Relaxed surfaces of K3NaSe2 (P21/m)

Miller indices refer to the conventional cell with roughly a = 8.2 Å, b = 4.9 Å, c = 9.2 Å, beta = 90.5°. A slab's termination, or an adsorbate's site, needn't be the most stable one. Unless it was free, the lattice is the bulk crystal's, which may come from another functional.

A (100) slab (12 K, 4 Na and 8 Se atoms), relaxed in r2SCAN+rVV10:
24
Lattice="4.8802 0 0 0 9.2202 0 0 0 31.2715" pbc="T T F"
K 1.22 1.724 8.059
K 1.22 5.504 8.659
Se 3.66 3.442 9.368
Se 1.22 8.396 9.879
Na 3.66 0.556 10.474
K 3.66 6.385 11.417
K 1.22 2.783 11.706
Na 1.22 8.516 12.759
Se 3.66 0.791 13.403
Se 1.22 5.693 13.651
K 3.66 3.792 14.375
K 3.66 7.477 15.407
K 1.22 1.418 15.864
K 1.22 5.103 16.897
Se 3.66 3.202 17.62
Se 1.22 8.104 17.869
Na 3.66 0.379 18.513
K 3.66 6.112 19.566
K 1.22 2.51 19.855
Na 1.22 8.339 20.797
Se 3.66 0.499 21.393
Se 1.22 5.453 21.904
K 3.66 3.391 22.613
K 3.66 7.171 23.212

A (10-1) slab (12 K, 4 Na and 8 Se atoms), relaxed in r2SCAN+rVV10:
24
Lattice="4.8802 0 0 0 12.4917 0 0 0 25.2497" pbc="T T F"
K 3.66 5.28 7.605
K 1.22 10.513 7.907
K 3.66 1.346 8.027
Se 1.22 7.488 7.975
Se 1.22 3.069 8.902
Na 3.66 8.192 9.22
Se 3.66 11.101 10.021
Na 1.22 5.72 10.164
K 1.22 0.491 10.898
K 3.66 3.277 11.383
K 1.22 9.01 11.449
Se 3.66 6.514 11.659
Se 1.22 2.13 13.59
K 3.66 12.126 13.801
K 1.22 5.367 13.867
K 3.66 8.154 14.352
Na 3.66 2.924 15.085
Se 1.22 10.035 15.229
Na 1.22 0.453 16.029
Se 3.66 5.576 16.347
K 1.22 7.299 17.223
Se 3.66 1.156 17.275
K 3.66 10.623 17.343
K 1.22 3.365 17.644

A (001) slab (12 K, 4 Na and 8 Se atoms), relaxed in r2SCAN+rVV10 with the first 12 atoms held:
24
Lattice="4.8802 0 0 0 8.0646 0 0 0 32.776" pbc="T T F"
K 3.66 0.015 12.144
Se 1.22 2.212 12.767
K 1.22 5.483 13.252
K 3.66 2.953 14.675
Se 3.66 6.224 15.159
K 1.22 0.357 15.783
K 1.22 4.543 16.993
Se 3.66 2.127 17.731
Na 3.66 7.28 17.93
Na 1.22 1.528 19.21
Se 1.22 6.681 19.409
K 3.66 4.265 20.147
K 1.22 3.723 7.81
Se 3.66 1.865 8.632
Na 3.66 7.146 8.784
Na 1.22 1.105 9.957
Se 1.22 6.215 10.079
K 3.66 3.918 10.996
K 3.66 0.383 21.331
Se 1.22 2.539 22.09
K 1.22 5.748 22.411
K 3.66 3.49 24.011
Se 3.66 6.655 24.131
K 1.22 0.355 24.755
